Relaxed structures from a DFT study of an O vacancy near the interface of SiO2 on Si(001) (model 2)

They can include metastable forms and reference structures, such as a clean host or a free molecule. Learned potentials proposed many of the starting structures, and made any amorphous part.

A periodic cell (H12O167Si334), relaxed in HSE06:
513
Lattice="12.1738 12.1738 0 -12.1738 12.1738 0 0.0833 -0.0539 29.9199" pbc="T T T"
H -0.049 8.102 0.04
H -0.082 20.32 0.069
Si -3.118 6.923 0.205
Si -3.139 19.098 0.224
Si 7.006 10.718 0.545
Si -5.136 10.726 0.552
Si 4.1 5.25 0.675
O -4.325 7.905 0.681
O 7.825 7.896 0.707
Si 4.122 17.405 0.668
Si 0.937 12.559 0.828
O -3.566 5.548 0.929
Si -11.256 12.557 0.859
O -3.573 17.714 0.936
Si -2.132 2.989 1.103
O 3.922 6.8 1.093
Si -1.017 7.725 1.086
H -8.638 13.38 1.147
Si -2.118 15.163 1.103
O 3.894 18.953 1.076
Si -1.038 19.904 1.107
Si 0.003 4.083 1.211
O -10.137 11.411 1.18
O 2.049 11.412 1.171
H 3.514 13.389 1.184
Si -7.252 13.912 1.23
Si 4.903 13.912 1.245
Si 0.016 16.255 1.237
Si -1.258 11.62 1.275
Si 10.896 11.617 1.296
O 2.991 9.089 1.91
O 2.989 21.257 1.901
Si -4.853 8.823 1.952
Si 7.303 8.829 1.967
Si -3.44 4.58 2.244
Si -6.017 12.208 2.225
Si 6.147 12.206 2.224
Si -3.44 16.746 2.248
Si 1.119 2.33 2.304
Si 1.131 14.493 2.304
Si 3.551 7.644 2.438
Si -7.439 15.918 2.367
Si 4.744 15.92 2.376
Si 3.547 19.808 2.422
Si -0.128 6.048 2.468
Si -1.171 9.627 2.467
Si -9.659 10.542 2.476
Si 2.516 10.551 2.477
Si -2.249 13.304 2.493
Si 9.915 13.31 2.502
Si -0.131 18.228 2.478
Si -1.186 21.801 2.49
Si -6.584 7.995 3.518
Si 5.587 8 3.538
Si -5.442 16.436 3.543
Si 6.738 16.438 3.545
Si -3.135 9.176 3.624
Si 9.024 9.178 3.639
Si -7.817 11.484 3.623
Si 4.356 11.487 3.63
Si -4.241 12.824 3.647
Si 7.923 12.823 3.649
Si 2.954 2.994 3.678
Si 1.791 6.662 3.705
Si 2.957 15.171 3.681
Si 1.792 18.841 3.708
Si -1.903 5.45 3.83
Si 0.635 10.207 3.838
Si -1.906 17.622 3.835
Si 0.634 22.378 3.843
Si -0.533 1.81 3.885
Si -0.526 13.975 3.882
Si -6.045 6.118 4.903
Si 6.13 6.115 4.908
Si -7.234 9.706 5.026
Si 4.939 9.713 5.038
Si -3.678 10.983 5.022
Si 8.49 10.988 5.03
Si -8.497 13.33 4.976
Si 3.679 13.334 4.98
Si -4.868 14.644 4.996
Si 7.306 14.644 4.998
Si 2.39 4.827 5.051
Si -2.536 7.343 5.051
Si 0.047 12.095 5.134
Si 2.389 17.003 5.052
Si -2.54 19.516 5.057
Si 0.047 24.273 5.131
Si -1.206 3.651 5.168
Si 1.222 8.415 5.174
Si -1.203 15.82 5.164
Si 1.222 20.589 5.18
Si 4.288 5.473 6.312
Si 4.287 17.65 6.311
Si -4.321 6.699 6.409
Si -0.675 7.881 6.437
Si -9.071 9.089 6.411
Si 3.101 9.088 6.41
Si -5.469 10.355 6.409
Si 6.705 10.359 6.42
Si -1.84 11.534 6.409
Si 10.336 11.536 6.408
Si -10.282 12.733 6.418
Si 1.893 12.733 6.418
Si -6.69 13.999 6.352
Si 5.485 14.002 6.356
Si -3.065 15.204 6.43
Si 9.107 15.204 6.433
Si -4.321 18.871 6.416
Si -0.676 20.055 6.44
Si 0.617 4.267 6.489
Si 0.616 16.441 6.49
Si 3.681 7.267 7.749
Si -6.082 12.183 7.739
Si 6.097 12.188 7.745
Si -7.293 15.829 7.719
Si 4.88 15.834 7.718
Si 3.678 19.442 7.75
Si 1.251 2.394 7.771
Si -3.677 4.872 7.768
Si -0.032 6.086 7.82
Si -4.899 8.526 7.771
Si 7.279 8.528 7.777
Si -1.239 9.724 7.783
Si -9.695 10.918 7.776
Si 2.482 10.918 7.774
Si -2.438 13.365 7.762
Si 9.741 13.365 7.763
Si 1.251 14.569 7.771
Si -3.673 17.043 7.771
Si -0.033 18.26 7.823
Si -1.236 21.9 7.785
Si -0.59 1.778 9.118
Si 3.066 3.036 9.117
Si 1.832 6.716 9.121
Si -6.715 7.919 9.136
Si 5.463 7.918 9.137
Si -3.072 9.119 9.124
Si 9.109 9.123 9.13
Si 0.619 10.333 9.11
Si -7.887 11.574 9.121
Si 4.292 11.573 9.12
Si -4.258 12.759 9.109
Si 7.924 12.761 9.111
Si -0.592 13.954 9.114
Si 3.066 15.215 9.115
Si -5.488 16.423 9.127
Si 6.683 16.428 9.129
Si 1.829 18.892 9.126
Si 0.618 22.509 9.118
Si -1.857 5.461 9.154
Si -1.856 17.637 9.159
Si -1.229 3.6 10.459
Si 2.443 4.876 10.453
Si -6.082 6.105 10.48
Si 6.102 6.101 10.476
Si -2.45 7.318 10.486
Si 1.226 8.54 10.502
Si -7.313 9.761 10.491
Si 4.874 9.763 10.49
Si -3.657 10.947 10.485
Si 8.532 10.954 10.493
Si 0.017 12.135 10.5
Si -8.51 13.378 10.496
Si 3.67 13.381 10.487
Si -4.89 14.564 10.465
Si 7.293 14.567 10.46
Si -1.231 15.774 10.461
Si 2.439 17.051 10.456
Si -2.446 19.497 10.494
Si 1.222 20.715 10.511
Si 0.018 24.312 10.514
Si 0.601 4.255 11.779
Si 4.275 5.485 11.811
Si -4.266 6.736 11.848
Si -0.631 7.946 11.844
Si -5.492 10.381 11.838
Si 6.7 10.381 11.84
Si -3.058 15.135 11.806
Si 9.119 15.14 11.809
Si 0.597 16.432 11.785
Si 4.263 17.668 11.82
Si -9.138 9.2 11.872
Si 3.045 9.197 11.859
Si -1.816 11.502 11.854
Si 10.363 11.515 11.88
Si -10.321 12.745 11.88
Si 1.856 12.747 11.858
Si -6.694 13.971 11.868
Si 5.491 13.97 11.857
Si -4.262 18.912 11.851
Si -0.633 20.127 11.861
Si 1.247 2.454 13.135
Si -3.672 4.829 13.082
Si -0.05 6.078 13.113
Si 3.695 7.344 13.125
Si 1.242 14.618 13.123
Si -3.673 17.001 13.08
Si -0.056 18.253 13.127
Si 3.669 19.523 13.148
Si -4.832 8.613 13.203
Si 7.36 8.617 13.213
Si -2.47 13.303 13.191
Si 9.716 13.327 13.217
Si -7.274 15.838 13.175
Si 4.909 15.837 13.157
Si -1.198 9.73 13.31
Si 2.43 10.961 13.331
Si -6.155 12.136 13.268
Si 6.043 12.141 13.262
Si -1.192 21.914 13.336
Si -9.755 10.955 13.361
Si -1.9 5.436 14.447
Si 1.806 6.746 14.351
Si -0.584 13.957 14.425
Si 1.776 18.939 14.392
Si -0.571 1.82 14.455
Si 3.074 3.052 14.497
Si -6.664 7.98 14.497
Si 5.524 7.977 14.491
Si 3.084 15.217 14.466
Si -5.429 16.444 14.516
Si 6.739 16.452 14.516
Si -1.905 17.599 14.453
Si -4.305 12.692 14.584
Si 7.875 12.718 14.606
Si -3.052 9.182 14.684
Si 9.135 9.186 14.711
Si 0.6 10.361 14.743
Si 4.266 11.522 14.732
Si -7.927 11.527 14.763
Si 0.592 22.543 14.795
Si 2.551 17.159 15.649
Si 2.537 5.001 15.679
Si -1.212 15.755 15.747
Si -1.194 3.629 15.779
Si -5.823 6.222 15.789
Si -2.779 7.128 15.831
Si -4.773 14.614 15.834
Si -5.813 18.392 15.785
Si 1.167 8.362 15.928
Si 3.664 13.479 15.944
Si 7.397 14.644 15.86
Si -2.774 19.292 15.853
Si -0.023 0.188 16.038
Si -0.028 12.321 16.002
Si -8.539 13.488 15.984
Si 1.122 20.538 16.013
Si -7.323 9.586 16.102
Si 4.853 9.591 16.087
Si -3.701 10.99 16.149
Si 8.494 11.017 16.168
O -4.307 6.67 16.402
O -4.305 18.84 16.413
Si 0.627 16.616 16.885
Si 0.605 4.537 16.961
Si 4.236 6.06 16.98
Si 4.214 18.23 16.985
Si -0.694 7.335 17.069
Si 3.212 8.234 17.249
Si -2.074 12.436 17.237
Si -6.612 14.179 17.178
Si 5.546 14.214 17.193
Si -2.825 14.766 17.17
Si 9.354 14.816 17.183
Si -0.722 19.414 17.159
Si 10.097 12.512 17.251
Si 1.796 13.087 17.324
Si 3.206 20.41 17.267
Si -10.413 13.172 17.405
Si -5.45 9.983 17.546
Si 6.714 10.033 17.524
O -0.039 17.98 17.511
O -0.071 5.911 17.578
O -6.817 15.55 18.027
O 5.305 15.577 18.045
H 2.168 11.953 18.206
O -6.181 13.043 18.247
H -10.035 12.043 18.291
O 5.962 13.102 18.29
O -0.844 8.196 18.428
Si 1.463 15.171 18.481
Si 1.464 3.127 18.58
O -3.049 15.54 18.625
O -2.998 3.378 18.664
Si 4.324 4.449 18.655
Si 4.242 16.626 18.671
O -0.954 19.969 18.656
O 3.001 8.511 18.858
O 3.033 20.7 18.878
O 2.95 3.662 18.997
Si -6.178 11.64 19.029
Si 5.976 11.668 19.008
O 2.883 15.8 18.999
O -1.686 22.401 18.978
Si -4.869 8.407 19.33
O -2.282 10.182 19.265
O -3.32 7.847 19.356
Si 7.207 8.558 19.398
Si -1.696 11.678 19.415
Si 10.628 11.78 19.401
O -5.895 7.143 19.497
O 6.356 7.162 19.501
Si -1.918 8.646 19.521
O 4.495 11.389 19.609
O -3.37 20.449 19.584
Si -1.83 20.924 19.581
O -7.66 11.433 19.664
O 0.478 15.103 19.765
O 0.583 3.25 19.942
O -0.127 11.734 19.861
O 4.95 4.981 20.045
O 12.116 12.147 19.959
O 4.812 17.185 20.076
O 7.02 11.734 20.246
Si -3.269 15.397 20.228
O -5.117 11.728 20.253
Si 8.968 15.383 20.265
Si 2.955 8.312 20.465
O 8.019 14.113 20.528
O -4.296 14.188 20.507
Si 2.952 20.541 20.486
Si 5.447 6.399 20.627
H -5.047 9.223 20.552
H 6.76 9.326 20.579
O 9.618 12.045 20.641
O -2.54 12.299 20.649
Si 5.387 18.578 20.649
O 2.312 12.212 20.819
O 1.482 7.827 20.916
O -1.17 8.546 20.935
O -9.784 12.367 20.942
O -1.855 15.068 20.926
O 1.476 20.045 20.917
O -1.783 2.942 20.986
O -3.92 4.476 20.983
O 4.133 7.3 20.952
Si -8.533 11.328 21.015
Si 3.627 11.267 20.961
Si 8.142 12.585 21.023
Si -4.069 12.676 21.023
O -3.906 16.693 20.97
O 4.131 19.547 21.016
O -1.12 20.951 21.019
O 3.196 9.734 21.171
O -9.051 9.814 21.164
Si 0.735 12.131 21.186
Si -0.273 14.955 21.175
Si -0.206 3.083 21.348
Si -11.365 12.422 21.312
Si 0.057 7.812 21.687
Si 0.086 20.154 21.74
O -0.405 6.269 21.751
O 0.179 13.525 21.78
O -5.858 5.978 21.915
O -5.827 18.191 21.927
O -0.468 18.651 21.89
O 0.367 1.676 21.955
O 4.538 11.679 22.219
O 0.114 16.095 22.231
O 0.605 10.982 22.285
O -7.598 11.628 22.288
Si 7.333 16.939 22.296
Si -4.809 16.976 22.299
O 0.57 23.432 22.377
H -4.253 12.544 22.469
H 7.953 12.454 22.468
O -5.576 15.612 22.741
O 6.572 15.566 22.728
Si -0.193 5.033 22.77
Si -0.164 17.497 22.959
O 0.148 8.576 23.124
O 0.278 20.949 23.142
Si 0.048 10.148 23.53
O -3.943 5.181 23.585
O 1.155 5.413 23.581
O -3.903 17.39 23.583
Si 0.072 22.496 23.575
O -7.161 13.723 23.703
O 4.958 13.718 23.723
O 1.16 17.94 23.743
O -1.468 10.659 23.79
O 10.697 10.708 23.839
Si -7.542 12.166 23.802
Si 4.592 12.153 23.754
O -1.362 5.126 23.89
O -1.347 17.464 24.039
Si -6.052 14.819 24.072
Si 6.097 14.79 24.07
O 3.14 11.893 24.413
O -8.987 11.944 24.49
Si -2.747 4.735 24.59
O 5.71 11.369 24.601
Si -2.738 16.95 24.624
O -6.435 11.4 24.676
O -2.604 15.337 24.732
O -2.657 3.128 24.766
O 0.977 10.431 24.831
O -3.964 10.596 24.779
O 8.191 10.582 24.814
O 7.304 14 24.82
O -4.832 14.055 24.827
O 5.548 6.324 24.936
O 6.292 8.846 24.945
O 5.587 18.507 24.943
O 0.975 22.759 24.898
O 3.178 5.183 25.039
O -5.861 8.861 24.963
Si -2.448 11.065 25.01
O 3.225 17.36 25.049
Si 1.58 5.285 25.126
Si 9.705 11.053 25.064
O -6.734 15.892 25.053
O 5.467 15.892 25.054
O -2.517 12.687 25.17
Si 1.643 17.544 25.215
O 9.623 12.669 25.252
Si -5.437 10.362 25.373
Si 6.695 10.354 25.353
Si -3.324 14.072 25.426
Si 4.695 5.065 25.488
Si 2.38 10.944 25.467
Si -9.767 11 25.534
Si 8.793 14.044 25.462
Si 4.741 17.245 25.495
O 0.971 16.118 25.634
O 0.921 3.894 25.656
Si -6.137 7.572 25.875
Si 6.018 7.56 25.863
O -8.872 9.702 25.898
O 3.32 9.689 25.86
O -2.94 5.453 26.039
O 1.143 6.565 26.041
O -2.978 17.603 26.088
O -1.874 10.194 26.237
O 1.263 18.757 26.221
O -1.882 22.332 26.271
O -9.268 14.574 26.507
O 2.895 14.574 26.592
O -4.8 7.2 26.701
O -4.822 19.369 26.692
Si 1.38 2.836 26.792
Si 1.369 15.052 26.795
O 0.444 1.494 26.862
O -7.33 7.878 26.919
O 4.841 7.869 26.922
O 2.123 11.718 26.856
O 0.439 13.702 26.852
O -5.488 10.501 27.004
O 6.602 10.51 26.981
O -10.001 11.733 26.951
O 8.715 14.343 27.044
O -3.367 14.352 27.013
O 4.713 5.117 27.102
H -8.554 14.712 27.135
O 4.76 17.294 27.109
Si -3.883 5.993 27.25
H 3.616 14.812 27.18
Si 3.701 8.945 27.253
Si -8.447 8.972 27.287
Si -3.922 18.166 27.276
O -0.195 8.458 27.443
Si 1.03 7.358 27.463
O -0.166 20.638 27.518
Si -1.054 9.845 27.568
Si 1.087 19.576 27.604
Si -1.053 22.009 27.605
Si -11.272 12.354 27.721
Si 0.901 12.365 27.68
O 7.325 16.95 27.741
O 2.379 8.2 27.805
O -4.893 16.952 27.755
O -0.155 11.16 27.871
O 2.421 20.444 27.927
O -0.154 23.325 27.892
O -6.764 15.051 28.083
O 5.448 15.054 28.092
Si -6.427 16.644 28.142
Si 5.794 16.645 28.148
O 1.222 3.599 28.189
O 1.15 15.847 28.169
O -7.743 10.007 28.328
O 4.365 9.986 28.32
O -6.681 12.426 28.283
O 5.432 12.418 28.299
Si -6.336 10.83 28.373
Si 5.771 10.82 28.365
O -3.037 6.565 28.514
O -2.873 12.304 28.521
O 9.3 12.292 28.528
Si -3.291 13.866 28.535
O -3.077 18.75 28.534
O 0.871 6.201 28.603
Si 8.848 13.845 28.558
O -2.164 9.76 28.768
O 0.922 18.434 28.756
O -2.17 21.927 28.8
Si -6.317 13.813 29.042
Si 5.831 13.798 29.056
O -10.923 12.881 29.21
O 1.283 12.866 29.174
Si 1.293 4.766 29.278
O 7.426 13.893 29.315
O -4.723 13.96 29.268
Si 1.313 16.944 29.32
O -2.353 2.627 29.421
O -2.315 14.804 29.416
Si -2.77 11.066 29.596
Si 9.385 11.06 29.613
O -6.715 17.267 29.594
O 5.496 17.268 29.6
O 2.838 4.786 29.798
O 2.88 16.888 29.779
